Relaxed structures: Cmcm CrB(111) on F-43m BeS(100)

6 cells of CrB(111) on 8 of BeS(100), with [11-2] along [001]; the film is strained by −0.4% and −4.1% in the plane and +1.1% along its normal. The learned potential PET-MAD placed the film on the substrate, for up to three pairs of terminations. DFT then relaxed up to 6 Å on each side of the interface, with the rest of the substrate held and the rest of the film rigid, and the same atoms of each slab alone.

The interface (72 B, 64 Be, 72 Cr and 64 S atoms), relaxed in r2SCAN+rVV10:
272
Lattice="3.4399 3.4399 0 -13.7595 13.7595 0 0 0 43.2" pbc="T T F"
Be 0 0.002 6.566
Be -3.439 3.442 6.566
Be -6.879 6.881 6.566
Be -10.319 10.321 6.566
S -0.003 1.859 6.731
S 0 5.022 6.732
S -3.442 5.299 6.731
S -3.439 8.462 6.732
S -6.882 8.739 6.731
S -6.879 11.902 6.732
S -10.322 12.179 6.731
S -10.319 15.342 6.732
Be 1.719 1.719 7.983
Be -1.721 5.159 7.983
Be 1.721 5.157 7.984
Be -5.161 8.598 7.983
Be -1.719 8.596 7.984
Be -8.601 12.038 7.983
Be -5.159 12.036 7.984
Be -8.599 15.476 7.984
S -1.726 3.438 9.208
S 1.726 3.439 9.209
S -5.165 6.878 9.208
S -1.714 6.878 9.209
S -8.605 10.318 9.208
S -5.154 10.318 9.209
S -12.045 13.758 9.208
S -8.594 13.758 9.209
Be 0 0 10.426
Be -3.44 3.44 10.426
Be 0.001 3.44 10.418
Be -6.88 6.88 10.426
Be -3.439 6.88 10.418
Be -10.32 10.319 10.426
Be -6.879 10.32 10.418
Be -10.319 13.76 10.418
S 0 1.72 11.621
S -3.44 5.16 11.621
S 0 5.16 11.621
S -6.88 8.6 11.621
S -3.44 8.6 11.621
S -10.32 12.04 11.621
S -6.88 12.04 11.621
S -10.32 15.479 11.621
Be -1.72 1.72 12.837
Be 1.72 1.72 12.837
Be -5.16 5.16 12.837
Be -1.72 5.16 12.837
Be -8.6 8.6 12.837
Be -5.16 8.6 12.837
Be -12.04 12.04 12.837
Be -8.6 12.04 12.837
S -1.72 3.44 14.053
S 1.72 3.44 14.053
S -5.16 6.88 14.053
S -1.72 6.88 14.053
S -8.6 10.32 14.053
S -5.16 10.32 14.053
S -12.04 13.759 14.053
S -8.6 13.759 14.053
Be 0 0 15.27
Be -3.44 3.44 15.27
Be 0 3.44 15.27
Be -6.88 6.88 15.27
Be -3.44 6.88 15.27
Be -10.32 10.32 15.27
Be -6.88 10.32 15.27
Be -10.32 13.759 15.27
S 0 1.72 16.486
S -3.44 5.16 16.486
S 0 5.16 16.486
S -6.88 8.6 16.486
S -3.44 8.6 16.486
S -10.32 12.04 16.486
S -6.88 12.04 16.486
S -10.32 15.479 16.486
Be -1.72 1.72 17.702
Be 1.72 1.72 17.702
Be -5.16 5.16 17.702
Be -1.72 5.16 17.702
Be -8.6 8.6 17.702
Be -5.16 8.6 17.702
Be -12.04 12.04 17.702
Be -8.6 12.04 17.702
S -1.72 3.44 18.918
S 1.72 3.44 18.918
S -5.16 6.88 18.918
S -1.72 6.88 18.918
S -8.6 10.32 18.918
S -5.16 10.32 18.918
S -12.04 13.759 18.918
S -8.6 13.759 18.918
Be -3.45 3.469 20.135
Be -0.007 3.456 20.134
Be -3.439 6.877 20.122
Be -6.866 10.312 20.105
Be -3.439 10.291 20.112
Be -6.878 13.745 20.131
Be -10.321 13.755 20.149
Be -0.005 0.016 20.158
S -0.034 5.189 21.325
S -6.862 8.586 21.273
S -3.425 8.578 21.324
S -6.841 12.014 21.34
S -0.018 1.754 21.383
S -3.49 5.195 21.353
S -10.292 12.008 21.375
S -10.33 15.473 21.387
Be -1.762 5.233 22.54
Be -8.512 8.551 22.514
Be -5.167 8.556 22.483
Be 1.689 1.741 22.63
Be -1.786 1.803 22.562
Be -1.767 8.622 22.637
Be -8.534 11.983 22.56
Be -8.595 15.424 22.591
S -4.979 10.25 23.587
S -1.938 3.56 23.741
S 1.69 3.549 23.802
S -5.272 6.934 23.835
S -1.711 6.904 23.824
S -12.146 13.722 23.783
S -8.447 13.655 23.765
S -8.441 10.192 23.872
Be -0.145 3.696 24.512
Be -10.306 13.549 24.468
Be -6.597 10.677 24.6
Be -3.484 6.713 24.743
B -9.244 10.208 25.773
B -5.284 9.667 25.872
B -0.603 4.934 26.041
B -0.078 0.985 26.063
B -4.643 5.507 26.052
B -9.843 14.205 26.141
Cr -7.851 13.369 26.241
Cr -11.869 13.904 26.241
Cr 1.359 4.114 26.262
Cr -2.675 4.667 26.255
Cr -3.299 8.779 26.298
Cr -7.339 9.339 26.337
Cr -1.405 6.904 26.468
Cr -5.418 7.539 26.491
B 1.1 2.053 26.569
B 0.541 6.036 26.566
B -3.501 6.627 26.627
B -4.108 10.68 26.585
B -8.106 11.273 26.586
B -8.646 15.272 26.618
Cr -0.831 2.899 26.693
Cr -6.024 11.608 26.706
Cr -10.007 12.123 26.697
Cr -10.583 16.122 26.698
B 1.389 5.248 28.023
B -2.602 5.846 27.963
B -3.199 9.88 27.966
B -7.225 10.444 28.01
B -7.781 14.435 28.008
B -11.803 15.003 28.02
Cr -0.089 0.943 28.212
Cr -0.662 4.975 28.171
Cr -4.672 5.552 28.164
Cr -5.265 9.558 28.172
Cr -9.276 10.138 28.187
Cr -9.843 14.137 28.22
Cr -2.843 3.736 28.533
Cr -3.421 7.768 28.522
Cr 1.176 3.155 28.575
Cr -7.428 8.338 28.561
Cr -8 12.347 28.598
Cr -12.019 12.907 28.588
B -1.468 6.913 28.714
B -5.486 7.484 28.721
B -0.9 2.887 28.754
B -6.066 11.488 28.762
B -10.077 12.061 28.757
B -10.651 16.065 28.769
B 0 2.04 30.021
B -0.573 6.064 30
B -4.579 6.629 29.989
B -5.153 10.625 30.003
B -9.17 11.203 30.018
B -9.744 15.223 30.031
Cr -2.645 5.772 30.117
Cr -3.211 9.781 30.131
Cr 1.359 5.199 30.153
Cr -7.233 10.352 30.168
Cr -7.807 14.368 30.17
Cr -11.821 14.941 30.168
Cr 3.229 3.383 30.599
Cr -0.785 3.956 30.599
Cr -1.358 7.97 30.599
Cr -5.371 8.543 30.599
Cr -5.944 12.556 30.599
Cr -9.958 13.129 30.599
B 1.151 3.101 30.755
B -2.862 3.674 30.755
B -3.436 7.687 30.755
B -7.449 8.261 30.755
B -8.022 12.274 30.755
B -12.035 12.847 30.755
B 2.06 2.249 32.017
B -1.953 2.823 32.017
B -2.526 6.836 32.017
B -6.539 7.409 32.017
B -7.113 11.422 32.017
B -11.126 11.996 32.017
Cr -0.016 1.966 32.174
Cr -0.589 5.979 32.174
Cr -4.603 6.552 32.174
Cr -5.176 10.566 32.174
Cr -9.189 11.139 32.174
Cr -9.762 15.152 32.174
Cr 1.268 4.178 32.592
Cr -2.745 4.751 32.592
Cr -3.319 8.765 32.592
Cr -7.332 9.338 32.592
Cr -7.905 13.351 32.592
Cr -11.918 13.924 32.592
B 3.207 3.317 32.746
B -0.806 3.89 32.746
B -1.38 7.903 32.746
B -5.393 8.477 32.746
B -5.966 12.49 32.746
B -9.98 13.063 32.746
B 0.104 3.042 34.007
B -0.47 7.056 34.007
B -4.483 7.629 34.007
B -5.056 11.642 34.007
B -9.069 12.215 34.007
B -9.643 16.229 34.007
Cr 2.047 2.177 34.191
Cr -1.966 2.75 34.191
Cr -2.539 6.763 34.191
Cr -6.552 7.337 34.191
Cr -7.126 11.35 34.191
Cr -11.139 11.923 34.191
Cr -0.125 0.957 34.556
Cr -0.698 4.97 34.556
Cr -4.711 5.543 34.556
Cr -5.285 9.556 34.556
Cr -9.298 10.13 34.556
Cr -9.871 14.143 34.556
B 1.265 4.089 34.734
B -2.748 4.662 34.734
B -3.321 8.675 34.734
B -7.335 9.248 34.734
B -7.908 13.262 34.734
B -11.921 13.835 34.734
Cr 0.059 2.974 36.101
Cr -0.515 6.988 36.101
Cr -4.528 7.561 36.101
Cr -5.101 11.574 36.101
Cr -9.114 12.148 36.101
Cr -9.688 16.161 36.101
B 2.142 3.294 36.223
B -1.871 3.868 36.223
B -2.444 7.881 36.223
B -6.457 8.454 36.223
B -7.031 12.467 36.223
B -11.044 13.041 36.223
Cr 1.339 5.205 36.42
Cr -2.674 5.779 36.42
Cr -3.247 9.792 36.42
Cr -7.26 10.365 36.42
Cr -7.834 14.378 36.42
Cr -11.847 14.952 36.42
B -0.117 0.958 36.735
B -0.69 4.971 36.735
B -4.703 5.545 36.735
B -5.277 9.558 36.735
B -9.29 10.131 36.735
B -9.863 14.145 36.735

The strained slab of Cmcm CrB(111) alone (72 B and 72 Cr atoms), relaxed in r2SCAN+rVV10:
144
Lattice="3.4399 3.4399 0 -13.7595 13.7595 0 0 0 24" pbc="T T F"
B -0.124 0.931 6.613
B -0.698 4.945 6.613
B -4.711 5.518 6.613
B -5.284 9.531 6.613
B -9.297 10.104 6.613
B -9.871 14.118 6.613
Cr 1.282 4.126 6.966
Cr -2.731 4.699 6.966
Cr -3.304 8.712 6.966
Cr -7.318 9.285 6.966
Cr -7.891 13.299 6.966
Cr -11.904 13.872 6.966
B 1.061 2.033 7.079
B 0.488 6.046 7.079
B -3.525 6.62 7.079
B -4.098 10.633 7.079
B -8.112 11.206 7.079
B -8.685 15.219 7.079
Cr -0.864 2.914 7.255
Cr -1.437 6.928 7.255
Cr -5.45 7.501 7.255
Cr -6.024 11.514 7.255
Cr -10.037 12.087 7.255
Cr -10.61 16.101 7.255
B 1.363 5.271 8.621
B -2.65 5.844 8.621
B -3.223 9.857 8.621
B -7.237 10.431 8.621
B -7.81 14.444 8.621
B -11.823 15.017 8.621
Cr -0.112 0.947 8.82
Cr -0.685 4.96 8.82
Cr -4.699 5.534 8.82
Cr -5.272 9.547 8.82
Cr -9.285 10.12 8.82
Cr -9.858 14.133 8.82
Cr 1.149 3.169 9.159
Cr -2.864 3.742 9.159
Cr -3.438 7.756 9.159
Cr -7.451 8.329 9.159
Cr -8.024 12.342 9.159
Cr -12.037 12.915 9.159
B -0.924 2.882 9.359
B -1.497 6.896 9.359
B -5.51 7.469 9.359
B -6.083 11.482 9.359
B -10.097 12.056 9.359
B -10.67 16.069 9.359
B -0.018 2.033 10.626
B -0.591 6.046 10.626
B -4.604 6.619 10.626
B -5.178 10.633 10.626
B -9.191 11.206 10.626
B -9.764 15.219 10.626
Cr 1.343 5.19 10.768
Cr -2.67 5.763 10.768
Cr -3.243 9.776 10.768
Cr -7.256 10.35 10.768
Cr -7.83 14.363 10.768
Cr -11.843 14.936 10.768
Cr 3.208 3.378 11.215
Cr -0.806 3.952 11.215
Cr -1.379 7.965 11.215
Cr -5.392 8.538 11.215
Cr -5.965 12.552 11.215
Cr -9.979 13.125 11.215
B 1.13 3.096 11.37
B -2.883 3.67 11.37
B -3.457 7.683 11.37
B -7.47 8.256 11.37
B -8.043 12.269 11.37
B -12.056 12.842 11.37
B 2.039 2.245 12.632
B -1.974 2.818 12.632
B -2.547 6.831 12.632
B -6.56 7.405 12.632
B -7.134 11.418 12.632
B -11.147 11.991 12.632
Cr -0.037 1.961 12.789
Cr -0.61 5.974 12.789
Cr -4.624 6.548 12.789
Cr -5.197 10.561 12.789
Cr -9.21 11.134 12.789
Cr -9.783 15.148 12.789
Cr 1.247 4.174 13.207
Cr -2.766 4.747 13.207
Cr -3.34 8.76 13.207
Cr -7.353 9.333 13.207
Cr -7.926 13.347 13.207
Cr -11.939 13.92 13.207
B 3.186 3.312 13.361
B -0.827 3.886 13.361
B -1.401 7.899 13.361
B -5.414 8.472 13.361
B -5.987 12.485 13.361
B -10.001 13.059 13.361
B 0.083 3.038 14.622
B -0.491 7.051 14.622
B -4.504 7.624 14.622
B -5.077 11.638 14.622
B -9.09 12.211 14.622
B -9.664 16.224 14.622
Cr 2.026 2.172 14.806
Cr -1.987 2.746 14.806
Cr -2.56 6.759 14.806
Cr -6.573 7.332 14.806
Cr -7.147 11.345 14.806
Cr -11.16 11.919 14.806
Cr -0.146 0.952 15.171
Cr -0.719 4.965 15.171
Cr -4.732 5.539 15.171
Cr -5.306 9.552 15.171
Cr -9.319 10.125 15.171
Cr -9.892 14.139 15.171
B 1.244 4.084 15.35
B -2.769 4.657 15.35
B -3.342 8.671 15.35
B -7.356 9.244 15.35
B -7.929 13.257 15.35
B -11.942 13.831 15.35
Cr 0.038 2.97 16.716
Cr -0.536 6.983 16.716
Cr -4.549 7.556 16.716
Cr -5.122 11.57 16.716
Cr -9.135 12.143 16.716
Cr -9.709 16.156 16.716
B 2.121 3.29 16.838
B -1.892 3.863 16.838
B -2.465 7.876 16.838
B -6.478 8.45 16.838
B -7.052 12.463 16.838
B -11.065 13.036 16.838
Cr 1.318 5.201 17.035
Cr -2.695 5.774 17.035
Cr -3.268 9.787 17.035
Cr -7.281 10.361 17.035
Cr -7.855 14.374 17.035
Cr -11.868 14.947 17.035
B -0.138 0.954 17.35
B -0.711 4.967 17.35
B -4.724 5.54 17.35
B -5.298 9.553 17.35
B -9.311 10.127 17.35
B -9.884 14.14 17.35

The interface (72 B, 64 Be, 72 Cr and 64 S atoms), relaxed in r2SCAN+rVV10:
272
Lattice="3.4399 3.4399 0 -13.7595 13.7595 0 0 0 44.8" pbc="T T F"
S -0.003 5.164 6.814
S -3.443 8.604 6.814
S -6.882 12.043 6.814
S -10.322 15.483 6.814
Be -1.294 5.158 8.238
Be 1.286 5.158 8.239
Be -4.734 8.598 8.238
Be -2.154 8.598 8.239
Be -8.174 12.038 8.238
Be -5.594 12.038 8.239
Be -11.614 15.477 8.238
Be -9.033 15.477 8.239
S -1.725 3.438 9.332
S 1.72 3.438 9.331
S -5.164 6.878 9.332
S -1.72 6.878 9.331
S -8.604 10.318 9.332
S -5.16 10.318 9.331
S -12.044 13.758 9.332
S -8.6 13.758 9.331
Be -0.002 0.022 10.558
Be -0.002 3.416 10.553
Be -3.442 3.462 10.558
Be -6.882 6.902 10.558
Be -3.442 6.855 10.553
Be -10.322 10.341 10.558
Be -6.882 10.295 10.553
Be -10.322 13.735 10.553
S 0 1.721 11.773
S -3.44 5.16 11.773
S 0 5.157 11.75
S -6.879 8.6 11.773
S -3.44 8.597 11.75
S -10.319 12.04 11.773
S -6.879 12.036 11.75
S -10.319 15.476 11.75
Be -1.72 1.72 12.97
Be 1.72 1.72 12.97
Be -5.16 5.16 12.97
Be -1.72 5.16 12.97
Be -8.6 8.6 12.97
Be -5.16 8.6 12.97
Be -12.04 12.04 12.97
Be -8.6 12.04 12.97
S -1.72 3.44 14.187
S 1.72 3.44 14.187
S -5.16 6.88 14.187
S -1.72 6.88 14.187
S -8.6 10.32 14.187
S -5.16 10.32 14.187
S -12.04 13.759 14.187
S -8.6 13.759 14.187
Be 0 0 15.403
Be -3.44 3.44 15.403
Be 0 3.44 15.403
Be -6.88 6.88 15.403
Be -3.44 6.88 15.403
Be -10.32 10.32 15.403
Be -6.88 10.32 15.403
Be -10.32 13.759 15.403
S 0 1.72 16.619
S -3.44 5.16 16.619
S 0 5.16 16.619
S -6.88 8.6 16.619
S -3.44 8.6 16.619
S -10.32 12.04 16.619
S -6.88 12.04 16.619
S -10.32 15.479 16.619
Be -1.72 1.72 17.835
Be 1.72 1.72 17.835
Be -5.16 5.16 17.835
Be -1.72 5.16 17.835
Be -8.6 8.6 17.835
Be -5.16 8.6 17.835
Be -12.04 12.04 17.835
Be -8.6 12.04 17.835
S -1.72 3.44 19.051
S 1.72 3.44 19.051
S -5.16 6.88 19.051
S -1.72 6.88 19.051
S -8.6 10.32 19.051
S -5.16 10.32 19.051
S -12.04 13.759 19.051
S -8.6 13.759 19.051
Be 0 0 20.267
Be -3.44 3.44 20.267
Be 0 3.44 20.267
Be -6.88 6.88 20.267
Be -3.44 6.88 20.267
Be -10.32 10.32 20.267
Be -6.88 10.32 20.267
Be -10.32 13.759 20.267
S -3.394 5.16 21.415
S -0.034 1.732 21.48
S -0.01 5.159 21.48
S -6.889 8.612 21.466
S -3.416 8.611 21.455
S -10.332 12.02 21.499
S -6.86 12.036 21.531
S -10.369 15.478 21.514
Be -5.07 5.17 22.599
Be -5.167 8.62 22.634
Be -1.745 1.766 22.699
Be 1.624 1.764 22.733
Be -1.742 5.184 22.686
Be -8.609 11.972 22.714
Be -8.63 15.462 22.693
Be -8.534 8.585 22.765
S -5.043 6.885 23.739
S -1.652 6.932 23.842
S -1.846 3.483 23.919
S -5.067 10.266 23.943
S -8.66 13.696 23.922
S -12.176 13.751 23.919
S 1.592 3.538 23.957
S -8.505 10.307 24.049
Be -3.32 7.264 24.992
Be -3.209 9.882 25.03
Be -10.436 13.856 25.049
Be -6.866 13.611 25.05
Be -0.258 3.67 25.179
Be 3.211 3.376 25.27
Be -0.098 6.962 25.278
Be -6.644 10.327 25.384
S 0.198 1.839 25.931
S -3.52 5.493 25.949
S -6.536 8.271 25.902
S -10.861 11.999 26.03
B -0.817 2.917 27.149
B -5.925 11.55 27.145
B -10.473 16.026 27.133
B -5.31 7.565 27.218
B -1.243 6.877 27.282
Cr -1.573 4.851 27.42
Cr -2.074 8.842 27.388
B -9.677 12.069 27.394
Cr -6.695 13.51 27.53
Cr 2.455 4.205 27.554
Cr -6.157 9.556 27.649
Cr -10.706 13.957 27.556
Cr -3.353 6.749 27.835
Cr 1.24 2.11 27.915
B 0.325 4.037 27.872
Cr 0.629 6.095 27.928
B -4.19 8.699 27.881
B -8.285 9.248 27.875
Cr -3.954 10.795 27.886
B -12.836 13.752 27.916
Cr -7.877 11.312 27.992
B -8.742 13.267 27.971
Cr -8.511 15.332 27.994
B -3.636 4.568 28.051
B 0.093 0.909 29.265
B -0.503 4.917 29.271
B -4.5 5.53 29.257
B -5.018 9.547 29.307
B -9.053 10.108 29.3
B -9.635 14.111 29.306
Cr -0.773 2.862 29.418
Cr -5.332 7.479 29.422
Cr -10.506 16.036 29.41
Cr -1.36 6.892 29.47
Cr -5.893 11.505 29.471
Cr -9.931 12.054 29.486
Cr 1.423 4.141 29.864
Cr -2.574 4.714 29.873
Cr -3.136 8.75 29.856
Cr -7.136 9.321 29.87
Cr -7.712 13.336 29.892
Cr -11.744 13.885 29.858
B 1.156 2.06 30.034
B 0.577 6.071 30.025
B -3.427 6.668 30.005
B -3.968 10.693 30.038
B -7.995 11.254 30.054
B -8.59 15.256 30.079
B 0.305 2.978 31.281
B -0.261 6.992 31.29
B -4.274 7.572 31.282
B -4.841 11.581 31.3
B -8.856 12.154 31.307
B -9.45 16.171 31.293
Cr 0.027 0.902 31.427
Cr -0.542 4.92 31.446
Cr -4.548 5.493 31.434
Cr -5.124 9.51 31.45
Cr -9.132 10.075 31.457
Cr -9.718 14.085 31.455
Cr -1.779 2.765 31.883
Cr -2.353 6.778 31.883
Cr -6.366 7.352 31.883
Cr -6.939 11.365 31.883
Cr -10.952 11.938 31.883
Cr -11.526 15.951 31.883
B 1.378 4.127 32.038
B -2.635 4.7 32.038
B -3.208 8.714 32.038
B -7.222 9.287 32.038
B -7.795 13.3 32.038
B -11.808 13.873 32.038
B 0.527 5.037 33.3
B -3.486 5.61 33.3
B -4.06 9.623 33.3
B -8.073 10.197 33.3
B -8.646 14.21 33.3
B -12.659 14.783 33.3
Cr 0.243 2.96 33.457
Cr -0.33 6.973 33.457
Cr -4.343 7.547 33.457
Cr -4.917 11.56 33.457
Cr -8.93 12.133 33.457
Cr -9.503 16.146 33.457
Cr 2.455 4.244 33.875
Cr -1.558 4.818 33.875
Cr -2.131 8.831 33.875
Cr -6.144 9.404 33.875
Cr -6.717 13.417 33.875
Cr -10.731 13.991 33.875
B 2.168 2.17 34.029
B -1.846 2.743 34.029
B -2.419 6.756 34.029
B -6.432 7.33 34.029
B -7.005 11.343 34.029
B -11.019 11.916 34.029
B 1.32 3.08 35.29
B -2.693 3.653 35.29
B -3.267 7.667 35.29
B -7.28 8.24 35.29
B -7.853 12.253 35.29
B -11.866 12.826 35.29
Cr 0.454 5.024 35.474
Cr -3.559 5.597 35.474
Cr -4.132 9.61 35.474
Cr -8.145 10.184 35.474
Cr -8.719 14.197 35.474
Cr -12.732 14.77 35.474
Cr -0.766 2.852 35.839
Cr -1.339 6.865 35.839
Cr -5.352 7.438 35.839
Cr -5.926 11.451 35.839
Cr -9.939 12.025 35.839
Cr -10.512 16.038 35.839
B 2.366 4.241 36.018
B -1.647 4.815 36.018
B -2.22 8.828 36.018
B -6.234 9.401 36.018
B -6.807 13.414 36.018
B -10.82 13.988 36.018
Cr 1.252 3.035 37.384
Cr -2.761 3.608 37.384
Cr -3.335 7.622 37.384
Cr -7.348 8.195 37.384
Cr -7.921 12.208 37.384
Cr -11.934 12.781 37.384
B 1.572 5.119 37.506
B -2.442 5.692 37.506
B -3.015 9.705 37.506
B -7.028 10.279 37.506
B -7.601 14.292 37.506
B -11.615 14.865 37.506
Cr 0.043 0.876 37.703
Cr -0.53 4.889 37.703
Cr -4.544 5.462 37.703
Cr -5.117 9.475 37.703
Cr -9.13 10.049 37.703
Cr -9.703 14.062 37.703
B -0.764 2.86 38.018
B -1.338 6.873 38.018
B -5.351 7.446 38.018
B -5.924 11.459 38.018
B -9.937 12.033 38.018
B -10.511 16.046 38.018
